Relaxed structures from a DFT study of Cl substituting for Al at the Σ5 (310)[001] symmetric tilt grain boundary in θ-CuAl2

They can include metastable forms and reference structures, such as a clean host or a free molecule. Learned potentials proposed many of the starting structures, and made any amorphous part.

A periodic cell (111 Al, 1 Cl and 56 Cu atoms), relaxed in r2SCAN with the first 28 atoms held:
168
Lattice="9.5995 0 0 -2.3999 9.4891 0 0 0 26.7024" pbc="T T T"
Cu 1.197 1.057 0
Cu 3.603 1.057 0
Cu 5.996 1.057 0
Cu 8.403 1.057 0
Al 0 3.394 0
Al 4.8 3.394 0
Al 2.4 5.23 0
Al 7.2 5.23 0
Al 0 6.384 0
Al 4.8 6.384 0
Al 2.4 8.301 0
Al 7.2 8.301 0
Al 0 8.804 1.514
Al 4.8 8.804 1.514
Al 2.4 2.554 1.641
Al 7.2 2.554 1.641
Cu -1.173 4.744 1.987
Cu 1.174 4.744 1.987
Cu 3.627 4.744 1.987
Cu 5.973 4.744 1.987
Cu -1.173 4.744 24.716
Cu 1.174 4.744 24.716
Cu 3.627 4.744 24.716
Cu 5.973 4.744 24.716
Al 2.4 2.554 25.062
Al 7.2 2.554 25.062
Al 0 8.804 25.188
Al 4.8 8.804 25.188
Al -0.002 0.729 2.236
Al 4.798 0.734 2.239
Al 2.399 6.947 2.266
Al 7.189 6.944 2.268
Al -0.021 3.11 3.504
Al 4.793 3.115 3.523
Al -0.009 6.312 3.595
Al 4.793 6.304 3.609
Cu -1.212 8.559 3.769
Cu 1.184 8.567 3.767
Cu 3.595 8.563 3.781
Cu 5.983 8.566 3.78
Al 2.384 1.303 4.066
Al 7.182 1.309 4.074
Al 2.389 4.49 4.203
Al 7.185 4.486 4.211
Al 2.373 6.938 5.345
Al -0.016 0.596 5.443
Al 4.78 0.598 5.44
Al 7.164 6.924 5.354
Cu 1.169 2.831 5.698
Cu 3.577 2.821 5.729
Cu 8.365 2.822 5.732
Cu 5.974 2.83 5.754
Al -0.062 5.073 5.957
Al 4.78 5.068 5.989
Al -0.044 8.28 6.01
Al 4.776 8.29 6.034
Al 2.346 1.19 7.247
Al 2.349 4.456 7.224
Al 7.152 1.191 7.299
Al 7.168 4.389 7.383
Cu 1.142 6.657 7.546
Cu 3.559 6.648 7.569
Cu -1.251 6.651 7.584
Cu 5.955 6.653 7.59
Al 2.368 8.877 7.843
Al -0.053 2.556 7.939
Al 7.157 8.898 7.859
Al 4.755 2.546 7.998
Al -0.075 4.997 9.101
Al 4.768 5.019 9.125
Al -0.07 8.155 9.219
Al 4.746 8.215 9.173
Cu 3.552 0.877 9.449
Cu 1.166 0.946 9.518
Cu 8.34 0.958 9.541
Cu 5.946 0.924 9.558
Al 2.284 3.261 9.564
Al 2.3 6.437 9.738
Al 7.055 3.186 9.807
Al 7.164 6.39 9.803
Al -0.026 2.569 11.004
Al 2.449 8.758 11.08
Al 7.106 8.777 11.074
Cu 1.176 4.797 11.281
Cu 3.543 4.992 11.269
Cu 5.99 4.844 11.366
Cu 8.332 4.756 11.395
Al 2.37 0.303 11.614
Al 4.871 7.094 11.641
Al -0.03 6.929 11.673
Al 7.199 0.768 11.84
Cl 3.549 2.476 12.093
Al 7.028 3.259 13.315
Al 0.07 4.031 13.311
Al 2.289 6.074 13.321
Cu 1.232 8.426 13.344
Al 0.066 1.224 13.351
Al 4.759 4.851 13.371
Al 7.238 6.177 13.365
Cu -1.201 8.445 13.351
Cu 3.619 8.393 13.382
Cu 6.008 8.531 13.369
Al 4.956 1.12 13.453
Al 2.408 2.979 14.184
Al 7.254 0.687 14.934
Al 2.44 0.491 14.983
Al -0.012 6.952 15.011
Al 4.847 7.037 15.116
Cu 8.359 4.73 15.263
Cu 1.18 4.793 15.372
Cu 3.568 4.791 15.421
Cu 6.023 4.781 15.384
Al 4.806 2.564 15.64
Al 7.206 8.767 15.629
Al -0.029 2.551 15.71
Al 2.438 8.739 15.656
Al 2.38 6.386 16.925
Al 7.211 6.388 16.889
Al 7.189 3.208 16.979
Al 2.389 3.194 17.057
Cu 1.205 0.925 17.185
Cu 3.603 0.919 17.209
Cu 8.395 0.933 17.195
Cu 6 0.952 17.166
Al 0.003 8.172 17.452
Al 4.792 8.222 17.522
Al -0.03 4.999 17.582
Al 4.798 5.012 17.612
Al 0 2.563 18.759
Al 4.8 2.563 18.757
Al 7.206 8.887 18.847
Al 2.388 8.891 18.853
Cu -1.203 6.652 19.102
Cu 1.191 6.654 19.126
Cu 3.595 6.666 19.128
Cu 5.996 6.664 19.116
Al 2.402 1.195 19.446
Al 7.194 1.208 19.433
Al 2.399 4.432 19.407
Al 7.196 4.412 19.365
Al -0.011 5.077 20.722
Al 4.802 5.082 20.723
Al 0.001 8.286 20.67
Al 4.802 8.298 20.67
Cu 1.202 2.834 20.986
Cu 3.6 2.835 20.989
Cu 6.003 2.839 20.986
Cu 8.399 2.835 20.982
Al 0.004 0.598 21.254
Al 4.803 0.604 21.259
Al 2.397 6.941 21.348
Al 7.197 6.936 21.341
Al 2.402 4.499 22.499
Al 7.206 4.5 22.497
Al 2.401 1.305 22.636
Al 7.203 1.306 22.63
Cu -1.192 8.562 22.919
Cu 1.2 8.564 22.932
Cu 3.609 8.566 22.92
Cu 5.999 8.565 22.927
Al 0.004 6.305 23.095
Al 4.805 6.309 23.099
Al 0.002 3.118 23.195
Al 4.803 3.115 23.197
Al 2.406 6.947 24.435
Al 7.203 6.947 24.436
Al 0.005 0.731 24.462
Al 4.803 0.727 24.464

A periodic cell (111 Al, 1 Cl and 56 Cu atoms), relaxed in r2SCAN with the first 28 atoms held:
168
Lattice="9.5995 0 0 -2.3999 9.4891 0 0 0 26.7024" pbc="T T T"
Cu 1.197 1.057 0
Cu 3.603 1.057 0
Cu 5.996 1.057 0
Cu 8.403 1.057 0
Al 0 3.394 0
Al 4.8 3.394 0
Al 2.4 5.23 0
Al 7.2 5.23 0
Al 0 6.384 0
Al 4.8 6.384 0
Al 2.4 8.301 0
Al 7.2 8.301 0
Al 0 8.804 1.514
Al 4.8 8.804 1.514
Al 2.4 2.554 1.641
Al 7.2 2.554 1.641
Cu -1.173 4.744 1.987
Cu 1.174 4.744 1.987
Cu 3.627 4.744 1.987
Cu 5.973 4.744 1.987
Cu -1.173 4.744 24.716
Cu 1.174 4.744 24.716
Cu 3.627 4.744 24.716
Cu 5.973 4.744 24.716
Al 2.4 2.554 25.062
Al 7.2 2.554 25.062
Al 0 8.804 25.188
Al 4.8 8.804 25.188
Al 0.001 0.73 2.235
Al 4.798 0.728 2.238
Al 2.398 6.949 2.268
Al 7.194 6.946 2.27
Al -0.006 3.111 3.502
Al 4.788 3.114 3.505
Al -0.002 6.306 3.607
Al 4.797 6.311 3.606
Cu -1.204 8.566 3.775
Cu 1.189 8.563 3.78
Cu 3.598 8.564 3.776
Cu 5.989 8.567 3.78
Al 2.393 1.304 4.072
Al 7.192 1.306 4.064
Al 2.393 4.503 4.206
Al 7.191 4.503 4.206
Al 4.784 0.602 5.441
Al 2.38 6.939 5.363
Al 7.181 6.941 5.359
Al -0.009 0.595 5.454
Cu 1.182 2.834 5.714
Cu 3.578 2.837 5.717
Cu 5.989 2.837 5.706
Cu 8.389 2.83 5.707
Al -0.012 5.089 5.978
Al 4.776 5.085 5.981
Al -0.014 8.297 6.027
Al 4.78 8.289 6.031
Al 2.366 1.195 7.272
Al 7.174 1.199 7.269
Al 2.37 4.436 7.303
Al 7.189 4.447 7.272
Cu -1.215 6.683 7.567
Cu 1.175 6.674 7.604
Cu 3.57 6.667 7.594
Cu 5.972 6.663 7.603
Al -0.031 2.56 7.947
Al 4.773 2.56 7.904
Al 2.373 8.902 7.86
Al 7.165 8.897 7.88
Al -0.015 5.025 9.116
Al 4.746 5.016 9.097
Al -0.028 8.186 9.253
Al 4.76 8.156 9.26
Cu 3.542 0.921 9.526
Cu 5.954 0.937 9.512
Cu 8.356 0.93 9.537
Cu 1.171 0.94 9.552
Al 7.227 3.244 9.612
Al 2.248 3.245 9.681
Al 2.369 6.373 9.842
Al 7.22 6.384 9.771
Al 4.65 2.738 10.678
Al -0.052 2.526 11.055
Al 7.249 8.73 11.086
Al 2.303 8.77 11.089
Cu 8.365 4.79 11.314
Cu 5.985 4.866 11.297
Cu 1.189 4.745 11.401
Cu 3.55 4.752 11.419
Al 7.191 0.269 11.627
Al -0.025 6.928 11.711
Al 4.73 6.903 11.748
Al 2.347 0.751 11.867
Cl 6.306 2.507 12.487
Al 2.658 3.252 13.33
Al -0.103 3.997 13.337
Al 7.157 6.043 13.344
Al 2.39 6.092 13.342
Al -0.068 1.164 13.408
Cu -1.249 8.42 13.359
Cu 1.135 8.373 13.363
Cu 3.521 8.418 13.354
Cu 5.973 8.414 13.354
Al 4.591 1.077 13.522
Al 7.254 2.797 14.555
Al 2.291 0.61 14.945
Al -0.034 6.91 15
Al 4.774 6.871 14.962
Al 7.136 0.275 15.065
Cu 3.59 4.712 15.237
Cu 1.229 4.702 15.265
Cu 5.995 4.75 15.384
Cu 8.383 4.775 15.373
Al 4.745 2.561 15.689
Al 2.295 8.675 15.67
Al 7.18 8.689 15.66
Al 0.059 2.552 15.767
Al 2.394 6.297 16.865
Al 7.182 6.352 16.919
Al 2.41 3.205 16.978
Cu 1.177 0.905 17.206
Cu 3.563 0.917 17.167
Cu 5.961 0.894 17.231
Cu 8.363 0.919 17.202
Al 7.184 3.228 17.187
Al 4.768 8.144 17.441
Al -0.028 8.159 17.447
Al 0.006 4.996 17.58
Al 4.772 4.99 17.565
Al 4.779 2.549 18.761
Al -0.009 2.552 18.768
Al 7.169 8.873 18.847
Al 2.359 8.863 18.851
Cu 1.186 6.636 19.095
Cu 3.585 6.639 19.101
Cu -1.212 6.659 19.117
Cu 5.975 6.656 19.121
Al 2.39 1.186 19.438
Al 2.394 4.393 19.359
Al 7.183 1.183 19.462
Al 7.197 4.463 19.481
Al 0.01 5.08 20.728
Al 4.77 5.067 20.716
Al -0.002 8.283 20.662
Al 4.788 8.272 20.676
Cu 1.198 2.83 20.985
Cu 3.592 2.823 20.987
Cu 5.994 2.827 20.995
Cu 8.399 2.826 21.002
Al -0.002 0.592 21.258
Al 4.797 0.589 21.257
Al 2.386 6.929 21.335
Al 7.193 6.936 21.347
Al 2.4 4.492 22.498
Al 7.203 4.494 22.504
Al 2.399 1.298 22.635
Al 7.194 1.296 22.638
Cu -1.196 8.56 22.922
Cu 1.196 8.56 22.926
Cu 3.603 8.554 22.927
Cu 5.995 8.558 22.926
Al 0.002 6.305 23.097
Al 4.8 6.301 23.093
Al 0.005 3.112 23.203
Al 4.796 3.113 23.2
Al 2.398 6.943 24.437
Al 7.202 6.945 24.437
Al 0.005 0.725 24.465
Al 4.802 0.726 24.462

A periodic cell (112 Al and 56 Cu atoms), relaxed in r2SCAN with the first 28 atoms held:
168
Lattice="9.5995 0 0 -2.3999 9.4891 0 0 0 26.7024" pbc="T T T"
Cu 1.197 1.057 0
Cu 3.603 1.057 0
Cu 5.996 1.057 0
Cu 8.403 1.057 0
Al 0 3.394 0
Al 4.8 3.394 0
Al 2.4 5.23 0
Al 7.2 5.23 0
Al 0 6.384 0
Al 4.8 6.384 0
Al 2.4 8.301 0
Al 7.2 8.301 0
Al 0 8.804 1.514
Al 4.8 8.804 1.514
Al 2.4 2.554 1.641
Al 7.2 2.554 1.641
Cu -1.173 4.744 1.987
Cu 1.174 4.744 1.987
Cu 3.627 4.744 1.987
Cu 5.973 4.744 1.987
Cu -1.173 4.744 24.716
Cu 1.174 4.744 24.716
Cu 3.627 4.744 24.716
Cu 5.973 4.744 24.716
Al 2.4 2.554 25.062
Al 7.2 2.554 25.062
Al 0 8.804 25.188
Al 4.8 8.804 25.188
Al -0.001 0.729 2.239
Al 4.797 0.727 2.243
Al 2.397 6.948 2.271
Al 7.197 6.947 2.271
Al -0.002 3.111 3.511
Al 4.789 3.113 3.512
Al -0.002 6.305 3.609
Al 4.795 6.304 3.614
Cu -1.201 8.563 3.785
Cu 1.189 8.561 3.787
Cu 3.597 8.558 3.786
Cu 5.99 8.562 3.782
Al 2.398 1.304 4.073
Al 7.191 1.301 4.07
Al 2.394 4.49 4.211
Al 7.193 4.494 4.206
Al 2.381 6.93 5.377
Al 7.184 6.94 5.364
Al -0.01 0.59 5.459
Al 4.788 0.587 5.463
Cu 1.189 2.826 5.729
Cu 3.584 2.822 5.731
Cu 5.986 2.827 5.721
Cu 8.389 2.823 5.718
Al 0 5.079 5.984
Al 4.763 5.073 5.994
Al -0.013 8.288 6.049
Al 4.777 8.282 6.039
Al 7.181 4.463 7.237
Al 2.381 1.187 7.295
Al 7.173 1.187 7.278
Al 2.381 4.401 7.345
Cu 1.175 6.644 7.617
Cu 3.57 6.646 7.617
Cu -1.221 6.66 7.592
Cu 5.965 6.662 7.596
Al 2.363 8.881 7.884
Al 7.18 8.881 7.879
Al -0.018 2.535 7.955
Al 4.768 2.541 7.961
Al -0.018 4.991 9.126
Al 4.744 4.985 9.139
Al -0.027 8.157 9.276
Al 4.76 8.152 9.26
Cu 5.962 0.916 9.543
Cu 8.367 0.908 9.535
Al 7.159 3.228 9.536
Cu 1.183 0.911 9.563
Cu 3.562 0.921 9.567
Al 2.371 3.206 9.729
Al 7.169 6.347 9.792
Al 2.366 6.319 9.854
Al 0.027 2.52 11.015
Al 4.668 2.543 11.096
Al 2.287 8.706 11.08
Al 7.271 8.691 11.079
Cu 5.964 4.726 11.321
Cu 8.355 4.753 11.315
Cu 1.19 4.701 11.426
Cu 3.553 4.707 11.445
Al 7.184 0.172 11.663
Al 4.779 6.831 11.706
Al -0.018 6.896 11.741
Al 2.385 0.747 11.893
Al 7.134 2.748 12.153
Al 2.367 6.049 13.348
Cu 3.55 8.288 13.344
Cu 6.023 8.288 13.341
Cu 1.174 8.426 13.349
Al -0.194 1.125 13.362
Al 4.982 1.115 13.353
Al 2.686 3.214 13.36
Al -0.145 3.961 13.36
Al 7.151 5.945 13.351
Cu -1.213 8.429 13.351
Al 7.162 2.683 14.665
Al 2.382 0.751 14.808
Al 7.181 0.11 15.041
Al 4.788 6.82 14.981
Al -0.021 6.901 14.965
Cu 1.193 4.717 15.285
Cu 3.554 4.719 15.259
Cu 5.97 4.716 15.382
Cu 8.358 4.757 15.403
Al 4.644 2.552 15.59
Al 2.271 8.712 15.621
Al 7.281 8.691 15.626
Al 0.071 2.538 15.696
Al 2.367 6.329 16.853
Al 7.171 6.349 16.917
Al 2.379 3.217 16.986
Cu 1.183 0.914 17.144
Cu 3.564 0.931 17.137
Cu 5.966 0.938 17.135
Cu 8.365 0.93 17.144
Al 7.157 3.265 17.216
Al -0.021 8.169 17.435
Al 4.768 8.16 17.438
Al -0.012 5.001 17.587
Al 4.744 4.993 17.567
Al -0.013 2.541 18.75
Al 4.77 2.547 18.743
Al 2.366 8.895 18.814
Al 7.174 8.894 18.82
Cu -1.217 6.675 19.117
Cu 1.178 6.654 19.09
Cu 3.573 6.661 19.084
Cu 5.967 6.676 19.108
Al 2.383 1.193 19.408
Al 7.172 1.197 19.417
Al 2.384 4.414 19.36
Al 7.187 4.491 19.501
Al 0.006 5.087 20.723
Al 4.76 5.083 20.712
Al -0.008 8.299 20.657
Al 4.782 8.294 20.662
Cu 1.192 2.833 20.973
Cu 3.586 2.829 20.972
Cu 5.987 2.833 20.983
Cu 8.392 2.826 20.987
Al -0.006 0.595 21.243
Al 4.793 0.593 21.236
Al 2.383 6.939 21.327
Al 7.185 6.947 21.342
Al 2.398 4.498 22.491
Al 7.196 4.498 22.5
Al 2.396 1.306 22.626
Al 7.19 1.303 22.63
Cu -1.198 8.566 22.917
Cu 1.194 8.567 22.918
Cu 3.6 8.562 22.916
Cu 5.993 8.566 22.923
Al 0.004 6.309 23.096
Al 4.8 6.307 23.091
Al 0 3.117 23.192
Al 4.792 3.118 23.19
Al 2.397 6.948 24.433
Al 7.199 6.949 24.433
Al 0.002 0.73 24.462
Al 4.801 0.728 24.459

A slab (111 Al, 1 Cl and 56 Cu atoms), relaxed in r2SCAN with the first 28 atoms held:
168
Lattice="9.5995 0 0 -2.3999 9.4891 0 0 0 38.23" pbc="T T F"
Cu -1.171 4.779 16.171
Cu 1.175 4.779 16.171
Cu 3.628 4.779 16.171
Cu 5.974 4.779 16.171
Al 2.402 2.585 16.505
Al 7.201 2.585 16.505
Al 0.002 8.845 16.641
Al 4.801 8.845 16.641
Al 0.002 6.408 18.136
Al 4.801 6.408 18.136
Cu 1.198 1.093 18.152
Cu 3.605 1.093 18.152
Cu 5.998 1.093 18.152
Cu 8.405 1.093 18.152
Al 0.002 3.423 18.158
Al 4.801 3.423 18.158
Al 2.402 5.254 18.166
Al 7.201 5.254 18.166
Al 2.402 8.339 18.163
Al 7.201 8.339 18.163
Al 0.002 8.835 19.67
Al 4.801 8.835 19.67
Al 2.402 2.576 19.808
Al 7.201 2.576 19.808
Cu -1.171 4.767 20.154
Cu 1.176 4.767 20.154
Cu 3.628 4.767 20.154
Cu 5.975 4.767 20.154
Al 2.409 0.144 6.516
Al 7.209 0.142 6.518
Al 0.002 6.918 6.589
Al 4.799 6.917 6.591
Cu -1.183 4.748 6.79
Cu 3.616 4.748 6.79
Cu 1.197 4.75 6.787
Cu 5.996 4.751 6.789
Al 2.41 8.763 7.14
Al 7.211 8.764 7.138
Al 0.007 2.617 7.181
Al 4.806 2.617 7.183
Al 2.405 3.215 8.347
Al 7.205 3.215 8.346
Al 2.408 6.342 8.286
Al 7.208 6.343 8.286
Cu 1.212 0.98 8.627
Cu 3.602 0.979 8.628
Cu 6.011 0.98 8.627
Cu 8.402 0.98 8.627
Al 0.012 5.066 9.02
Al 4.811 5.066 9.021
Al 0.008 8.248 8.975
Al 4.808 8.249 8.977
Al 0.003 2.605 10.165
Al 4.802 2.604 10.166
Al 2.408 8.931 10.275
Al 7.208 8.931 10.275
Cu -1.193 6.698 10.546
Cu 1.214 6.698 10.546
Cu 3.607 6.698 10.547
Cu 6.014 6.698 10.546
Al 2.409 4.451 10.758
Al 7.209 4.451 10.757
Al 2.403 1.226 10.88
Al 7.204 1.226 10.88
Al 0.005 5.128 12.142
Al 4.805 5.127 12.142
Al 0.006 8.323 12.115
Al 4.806 8.325 12.114
Cu 1.204 2.886 12.4
Cu 3.601 2.886 12.403
Cu 6.004 2.885 12.399
Cu 8.401 2.886 12.402
Al 0.003 0.637 12.688
Al 4.803 0.637 12.688
Al 2.409 6.975 12.778
Al 7.209 6.975 12.777
Al 2.399 4.54 13.942
Al 7.199 4.541 13.942
Al 2.401 1.35 14.063
Al 7.202 1.35 14.064
Cu -1.195 8.602 14.37
Cu 1.2 8.6 14.367
Cu 3.605 8.602 14.369
Cu 5.999 8.6 14.367
Al 0.002 6.338 14.54
Al 4.801 6.338 14.539
Al 0.002 3.155 14.627
Al 4.803 3.156 14.626
Al -0.003 0.769 15.908
Al 4.797 0.769 15.908
Al 2.401 6.985 15.892
Al 7.2 6.984 15.893
Al 0 0.752 20.406
Al 4.801 0.754 20.407
Al 2.403 6.973 20.435
Al 7.202 6.973 20.435
Al 0.006 3.141 21.681
Al 4.806 3.143 21.684
Al 0.002 6.326 21.789
Al 4.801 6.323 21.787
Cu -1.191 8.588 21.951
Cu 1.203 8.588 21.957
Cu 3.61 8.586 21.951
Cu 6.003 8.585 21.961
Al 2.41 1.335 22.245
Al 7.208 1.332 22.247
Al 2.404 4.534 22.383
Al 7.203 4.533 22.383
Al 0.012 0.621 23.634
Al 4.808 0.622 23.633
Al 2.409 6.961 23.555
Al 7.214 6.957 23.559
Cu 1.211 2.865 23.899
Cu 3.609 2.868 23.906
Cu 6.012 2.863 23.898
Cu 8.409 2.864 23.896
Al 0.01 5.116 24.177
Al 4.812 5.113 24.179
Al 0.01 8.305 24.213
Al 4.808 8.309 24.209
Al 2.418 1.224 25.443
Al 7.211 1.224 25.445
Al 2.414 4.443 25.533
Al 7.216 4.443 25.521
Cu -1.185 6.686 25.813
Cu 1.214 6.689 25.799
Cu 3.616 6.692 25.792
Cu 6.011 6.691 25.792
Al 0.009 2.611 26.133
Al 4.816 2.613 26.138
Al 2.415 8.927 26.07
Al 7.209 8.924 26.064
Al 0.011 5.028 27.34
Al 4.821 5.037 27.333
Al 0.019 8.224 27.469
Al 4.813 8.237 27.452
Cu 1.222 0.976 27.661
Cu 3.618 0.997 27.706
Cu 6.019 0.995 27.689
Cu 8.402 0.996 27.698
Al 2.428 3.225 27.929
Al 7.214 3.241 27.922
Al 2.403 6.372 28.023
Al 7.212 6.37 28.028
Al 0.032 2.533 29.229
Al 2.414 8.819 29.178
Al 7.191 8.826 29.174
Al 4.843 2.56 29.328
Cu -1.194 4.737 29.638
Cu 1.2 4.753 29.586
Cu 3.622 4.761 29.559
Cu 6.006 4.763 29.559
Al 2.406 0.567 29.916
Al 0.008 6.986 29.871
Al 4.797 6.972 29.859
Al 7.173 0.706 29.972
Al 2.483 3.052 30.966
Al 2.412 6.398 30.998
Al 7.189 6.431 30.979
Al 7.095 3.129 31.128
Cu -1.211 8.518 31.422
Cu 1.217 8.514 31.445
Cu 3.587 8.528 31.404
Cu 5.998 8.552 31.398
Al 0.026 1.184 31.608
Al 4.777 1.195 31.65
Al 0.044 3.831 31.699
Cl 5.847 2.789 33.081

A slab (111 Al, 1 Cl and 56 Cu atoms), relaxed in r2SCAN with the first 28 atoms held:
168
Lattice="9.5995 0 0 -2.3999 9.4891 0 0 0 38.23" pbc="T T F"
Cu -1.171 4.779 16.171
Cu 1.175 4.779 16.171
Cu 3.628 4.779 16.171
Cu 5.974 4.779 16.171
Al 2.402 2.585 16.505
Al 7.201 2.585 16.505
Al 0.002 8.845 16.641
Al 4.801 8.845 16.641
Al 0.002 6.408 18.136
Al 4.801 6.408 18.136
Cu 1.198 1.093 18.152
Cu 3.605 1.093 18.152
Cu 5.998 1.093 18.152
Cu 8.405 1.093 18.152
Al 0.002 3.423 18.158
Al 4.801 3.423 18.158
Al 2.402 5.254 18.166
Al 7.201 5.254 18.166
Al 2.402 8.339 18.163
Al 7.201 8.339 18.163
Al 0.002 8.835 19.67
Al 4.801 8.835 19.67
Al 2.402 2.576 19.808
Al 7.201 2.576 19.808
Cu -1.171 4.767 20.154
Cu 1.176 4.767 20.154
Cu 3.628 4.767 20.154
Cu 5.975 4.767 20.154
Al 2.417 0.144 6.519
Al 7.216 0.144 6.519
Al 0.015 6.918 6.592
Al 4.818 6.918 6.593
Cu -1.174 4.75 6.793
Cu 6.007 4.749 6.79
Cu 1.207 4.75 6.79
Cu 3.627 4.75 6.793
Al 2.418 8.765 7.14
Al 7.218 8.764 7.141
Al 0.015 2.617 7.184
Al 4.815 2.617 7.184
Al 2.413 3.215 8.348
Al 7.213 3.215 8.349
Al 2.417 6.344 8.288
Al 7.217 6.343 8.288
Cu 1.218 0.98 8.629
Cu 3.608 0.98 8.63
Cu 6.018 0.98 8.629
Cu 8.408 0.979 8.629
Al 0.021 5.065 9.023
Al 4.821 5.065 9.023
Al 0.015 8.249 8.978
Al 4.814 8.249 8.978
Al 0.008 2.604 10.168
Al 4.808 2.604 10.168
Al 2.414 8.931 10.276
Al 7.214 8.931 10.277
Cu -1.187 6.697 10.547
Cu 1.22 6.699 10.547
Cu 3.613 6.697 10.547
Cu 6.02 6.699 10.549
Al 2.414 4.451 10.759
Al 7.214 4.451 10.76
Al 2.41 1.226 10.881
Al 7.209 1.226 10.882
Al 0.011 5.127 12.143
Al 4.809 5.128 12.144
Al 0.011 8.323 12.115
Al 4.81 8.323 12.116
Cu 1.208 2.886 12.4
Cu 3.604 2.886 12.403
Cu 6.008 2.886 12.401
Cu 8.404 2.886 12.403
Al 0.005 0.639 12.689
Al 4.806 0.638 12.689
Al 2.414 6.975 12.778
Al 7.213 6.974 12.779
Al 2.401 4.54 13.942
Al 7.2 4.54 13.943
Al 2.405 1.351 14.064
Al 7.204 1.351 14.065
Cu -1.193 8.603 14.369
Cu 1.202 8.6 14.369
Cu 3.607 8.603 14.369
Cu 6.002 8.601 14.369
Al 0.003 6.339 14.539
Al 4.803 6.339 14.54
Al 0.004 3.157 14.626
Al 4.804 3.156 14.628
Al 0 0.772 15.908
Al 4.799 0.771 15.908
Al 2.404 6.984 15.892
Al 7.204 6.984 15.892
Al 0.003 0.748 20.409
Al 4.801 0.75 20.407
Al 2.405 6.971 20.435
Al 7.203 6.971 20.434
Al 0.004 3.141 21.68
Al 4.803 3.14 21.678
Al 0.003 6.32 21.793
Al 4.8 6.32 21.788
Cu -1.19 8.579 21.957
Cu 1.201 8.581 21.953
Cu 3.608 8.583 21.959
Cu 6.001 8.577 21.955
Al 2.404 1.33 22.236
Al 7.204 1.327 22.243
Al 2.402 4.531 22.381
Al 7.2 4.535 22.385
Al 0.005 0.62 23.618
Al 4.807 0.616 23.628
Al 2.411 6.951 23.558
Al 7.215 6.956 23.571
Cu 1.205 2.86 23.89
Cu 3.603 2.859 23.891
Cu 6.003 2.86 23.893
Cu 8.399 2.862 23.897
Al -0.002 5.111 24.182
Al 4.801 5.11 24.176
Al 0.006 8.306 24.217
Al 4.805 8.294 24.217
Al 2.402 1.229 25.438
Al 7.201 1.216 25.431
Al 2.403 4.435 25.512
Al 7.205 4.433 25.533
Cu -1.189 6.684 25.831
Cu 1.206 6.684 25.797
Cu 3.609 6.672 25.807
Cu 6.007 6.673 25.811
Al 7.202 8.922 26.042
Al -0.002 2.603 26.128
Al 4.801 2.619 26.133
Al 2.405 8.917 26.061
Al 0.005 5.016 27.338
Al 4.795 5.029 27.37
Al 0.018 8.235 27.457
Al 4.802 8.221 27.456
Cu 1.206 0.978 27.681
Cu 3.595 0.992 27.668
Cu 6.016 0.99 27.68
Cu 8.39 0.971 27.655
Al 2.396 3.241 27.916
Al 7.203 3.23 27.936
Al 2.416 6.351 28.033
Al 7.19 6.344 28.052
Al 0.002 2.529 29.221
Al 4.789 2.514 29.239
Al 2.41 8.822 29.16
Al 7.177 8.826 29.162
Cu 1.195 4.748 29.539
Cu 3.565 4.719 29.634
Cu 5.981 4.728 29.608
Cu -1.191 4.754 29.633
Al 2.408 0.688 29.926
Al 4.738 6.931 29.888
Al 0.036 6.972 29.872
Al 7.185 0.711 29.979
Al 7.194 6.449 30.966
Al 7.21 3.154 31.224
Al 2.33 6.232 31.247
Cu 1.195 8.534 31.376
Cu 3.552 8.45 31.384
Cu 5.969 8.516 31.38
Cu -1.229 8.597 31.378
Al -0.165 1.216 31.634
Al 4.867 1.154 31.619
Al 4.629 3.793 31.634
Al 0.158 3.859 31.616
Cl 1.274 5.035 33.187
